Relaxed structures from a DFT study of the ligand transfer F* + AlCl3 → Cl* + AlFCl2, which hands Cl to a top Ga atom (originally bonded to 3 F and 2 O) on fluorinated β-Ga2O3(010), with 11.6 F per nm²

They can include metastable forms and reference structures, such as a clean host or a free molecule. Learned potentials proposed many of the starting structures, and made any amorphous part.

A slab (AlCl3F32Ga48O56), relaxed in r2SCAN+rVV10 with the first 48 atoms held:
140
Lattice="11.595 0 0 -2.9132 11.8541 0 0 0 27.5" pbc="T T F"
F 0.421 1.846 6.002
F 6.207 1.847 6.006
F 2.45 10.017 6.001
F 8.243 10.016 6
F 1.438 5.93 6.186
F 7.235 5.929 6.186
F 4.337 5.929 6.371
F 10.134 5.93 6.371
Ga 0.072 5.023 7.224
Ga 5.868 5.022 7.224
Ga 2.802 6.839 7.224
Ga 8.6 6.838 7.224
F 1.545 0.019 7.572
F 7.342 0.02 7.572
Ga 1.18 1.976 7.566
Ga 6.975 1.976 7.567
O 1.456 3.825 7.609
F 4.438 3.794 7.647
O 7.253 3.825 7.608
F 10.237 3.793 7.646
O 1.418 8.035 7.608
O 7.216 8.034 7.609
F -1.565 8.067 7.646
F 4.232 8.066 7.645
Ga 1.692 9.885 7.566
Ga 7.489 9.884 7.566
F 1.327 11.842 7.574
F 7.126 11.844 7.573
O 0.003 5.939 8.832
O 2.871 5.923 8.832
O 5.801 5.938 8.832
O 8.669 5.922 8.832
O 2.711 2.022 8.922
O 8.508 2.022 8.923
Ga 2.882 4.02 8.894
Ga 8.68 4.019 8.893
Ga -0.009 7.841 8.893
Ga 5.79 7.84 8.894
O 0.161 9.838 8.921
O 5.959 9.839 8.92
Ga 4.268 1.071 9.055
Ga 10.066 1.071 9.054
O 0.104 1.823 9.086
O 5.9 1.823 9.087
O 2.77 10.037 9.085
O 8.567 10.038 9.085
Ga -1.396 10.79 9.053
Ga 4.402 10.79 9.053
Ga 5.77 4.84 10.307
Ga -0.039 4.855 10.327
Ga 2.907 7.019 10.316
Ga 8.711 7.008 10.326
O 4.163 3.962 10.36
O 9.955 3.971 10.375
O -1.28 7.892 10.377
O 4.512 7.898 10.373
O 1.538 3.847 10.465
O 7.335 3.839 10.47
O 1.34 8.024 10.474
O 7.135 8.011 10.467
O 4.264 0.08 10.614
O 10.067 0.056 10.586
Ga 1.34 1.852 10.561
Ga 7.135 1.852 10.568
Ga 1.53 10.021 10.571
Ga 7.333 10.001 10.56
O -1.389 11.8 10.585
O 4.413 11.796 10.584
O 5.861 5.868 11.841
Ga 2.98 4.076 11.851
Ga 8.786 4.065 11.902
O 0.067 5.877 11.866
O 2.813 5.991 11.857
O 8.601 5.983 11.862
Ga -0.103 7.796 11.897
Ga 5.692 7.779 11.883
O 2.795 2.084 12.012
O 8.594 2.073 11.979
O 0.088 9.79 11.995
O 5.885 9.768 11.987
Ga 10.164 1.075 12.13
O 5.975 1.946 12.096
O 0.174 1.958 12.075
O 2.69 9.944 12.097
O 8.507 9.892 12.075
Ga -1.487 10.78 12.126
Ga 4.318 10.782 12.129
Ga 4.369 1.068 12.196
O 4.234 4.11 13.327
O 9.997 4.116 13.378
Ga 5.881 4.839 13.355
Ga 0.019 4.873 13.409
Ga 2.81 7.022 13.378
Ga 8.621 6.975 13.405
O -1.346 7.734 13.37
O 4.456 7.731 13.363
O 1.592 3.926 13.492
O 7.425 3.897 13.512
O 7.066 7.934 13.526
O 1.263 7.963 13.522
O 1.475 0.013 13.618
O 7.299 0.001 13.62
Ga 1.449 1.907 13.562
Ga 7.264 1.903 13.57
Ga 7.234 9.938 13.555
Ga 1.44 9.992 13.603
O 7.228 11.839 13.619
O 4.324 0.053 13.751
F -0.074 2.118 14.785
O 8.693 2.103 14.849
F 5.713 2.156 14.818
Ga 3.087 3.992 14.756
F 5.895 5.921 14.834
O 0.002 9.743 14.849
F 3.011 9.671 14.768
F 8.785 9.701 14.801
O 2.849 2.189 14.928
Ga 8.933 3.951 14.95
F 2.791 5.893 14.873
F 8.596 5.91 14.902
F 0.15 5.968 14.873
Ga -0.269 7.904 14.884
Ga 5.549 7.882 14.87
O 5.824 9.722 14.858
Ga 10.08 0.91 15.227
Ga -1.397 10.933 15.217
Ga 4.461 10.928 15.225
Ga 4.269 0.984 15.411
F 3.032 11.759 16.086
F 8.67 11.844 16.076
F 10.12 4.065 16.243
F 4.146 4.348 16.295
F -0.121 11.839 16.265
F 5.852 11.837 16.264
F 4.826 7.653 16.446
F -1.032 7.756 16.447
Cl 7.224 4.067 17.07
Al 5.177 3.862 17.617
Cl 4.529 1.763 17.675
Cl 4.633 4.82 19.368

A slab (AlCl3F32Ga48O56), relaxed in r2SCAN+rVV10 with the first 48 atoms held:
140
Lattice="11.595 0 0 -2.9132 11.8541 0 0 0 27.5" pbc="T T F"
F 0.421 1.846 6.002
F 6.207 1.847 6.006
F 2.45 10.017 6.001
F 8.243 10.016 6
F 1.438 5.93 6.186
F 7.235 5.929 6.186
F 4.337 5.929 6.371
F 10.134 5.93 6.371
Ga 0.072 5.023 7.224
Ga 5.868 5.022 7.224
Ga 2.802 6.839 7.224
Ga 8.6 6.838 7.224
F 1.545 0.019 7.572
F 7.342 0.02 7.572
Ga 1.18 1.976 7.566
Ga 6.975 1.976 7.567
O 1.456 3.825 7.609
F 4.438 3.794 7.647
O 7.253 3.825 7.608
F 10.237 3.793 7.646
O 1.418 8.035 7.608
O 7.216 8.034 7.609
F -1.565 8.067 7.646
F 4.232 8.066 7.645
Ga 1.692 9.885 7.566
Ga 7.489 9.884 7.566
F 1.327 11.842 7.574
F 7.126 11.844 7.573
O 0.003 5.939 8.832
O 2.871 5.923 8.832
O 5.801 5.938 8.832
O 8.669 5.922 8.832
O 2.711 2.022 8.922
O 8.508 2.022 8.923
Ga 2.882 4.02 8.894
Ga 8.68 4.019 8.893
Ga -0.009 7.841 8.893
Ga 5.79 7.84 8.894
O 0.161 9.838 8.921
O 5.959 9.839 8.92
Ga 4.268 1.071 9.055
Ga 10.066 1.071 9.054
O 0.104 1.823 9.086
O 5.9 1.823 9.087
O 2.77 10.037 9.085
O 8.567 10.038 9.085
Ga -1.396 10.79 9.053
Ga 4.402 10.79 9.053
Ga -0.035 4.846 10.316
Ga 5.765 4.848 10.32
Ga 2.906 7.016 10.318
Ga 8.712 7.01 10.322
O 4.159 3.969 10.373
O 9.955 3.967 10.373
O -1.283 7.899 10.373
O 4.515 7.889 10.374
O 1.541 3.848 10.47
O 7.333 3.842 10.471
O 1.338 8.023 10.47
O 7.135 8.007 10.467
O 4.268 0.077 10.612
O 10.064 0.059 10.587
Ga 1.344 1.858 10.562
Ga 7.13 1.852 10.568
Ga 1.531 10.018 10.567
Ga 7.33 10.002 10.559
O -1.389 11.803 10.583
O 4.408 11.797 10.586
O 0.059 5.882 11.846
Ga 2.991 4.078 11.886
Ga 8.775 4.068 11.887
O 5.86 5.856 11.868
O 2.804 5.994 11.86
O 8.604 5.982 11.859
Ga -0.106 7.799 11.89
Ga 5.698 7.772 11.885
O 2.795 2.084 11.998
O 8.588 2.08 11.981
O 0.087 9.789 11.989
O 5.885 9.77 11.98
Ga 10.163 1.081 12.128
O 0.174 1.959 12.078
O 5.967 1.956 12.097
O 2.693 9.923 12.09
O 8.507 9.894 12.072
Ga -1.488 10.781 12.121
Ga 4.314 10.773 12.126
Ga 4.363 1.068 12.192
O 4.183 4.145 13.398
O 10.014 4.107 13.361
Ga 5.841 4.835 13.4
Ga 0.034 4.879 13.375
Ga 2.819 7.025 13.378
Ga 8.614 6.988 13.394
O -1.347 7.736 13.364
O 4.462 7.742 13.358
O 1.587 3.922 13.498
O 7.41 3.902 13.537
O 1.257 7.952 13.52
O 7.068 7.952 13.513
Ga 7.229 9.942 13.549
O 1.464 0.011 13.613
Ga 1.459 1.906 13.558
Ga 7.255 1.894 13.568
Ga 1.435 9.978 13.591
O 4.378 11.847 13.618
O 7.224 11.841 13.615
O 4.337 0.029 13.729
F -0.09 2.136 14.804
F 5.748 2.115 14.83
O 8.69 2.101 14.84
F 5.97 5.964 14.846
O -0.003 9.739 14.84
F 3.006 9.665 14.77
F 8.782 9.7 14.804
O 2.901 2.154 14.85
Ga 8.943 3.949 14.881
Ga 3.002 4.009 14.867
F 0.11 5.938 14.87
F 8.614 5.915 14.881
F 2.822 5.952 14.892
Ga -0.267 7.899 14.876
Ga 5.542 7.89 14.872
O 5.823 9.729 14.861
Ga 10.07 0.902 15.225
Ga -1.4 10.931 15.209
Ga 4.443 10.923 15.225
Ga 4.274 0.967 15.381
F 2.997 11.75 16.098
F 8.659 11.846 16.073
F 4.49 4.279 16.166
F -0.127 11.835 16.255
F 5.825 11.844 16.263
F 4.778 7.683 16.434
F 9.687 4.087 16.456
F -0.983 7.742 16.46
Cl 1.799 4.074 17.022
Cl 4.487 1.762 17.719
Al 3.861 3.844 17.721
Cl 4.429 4.893 19.397
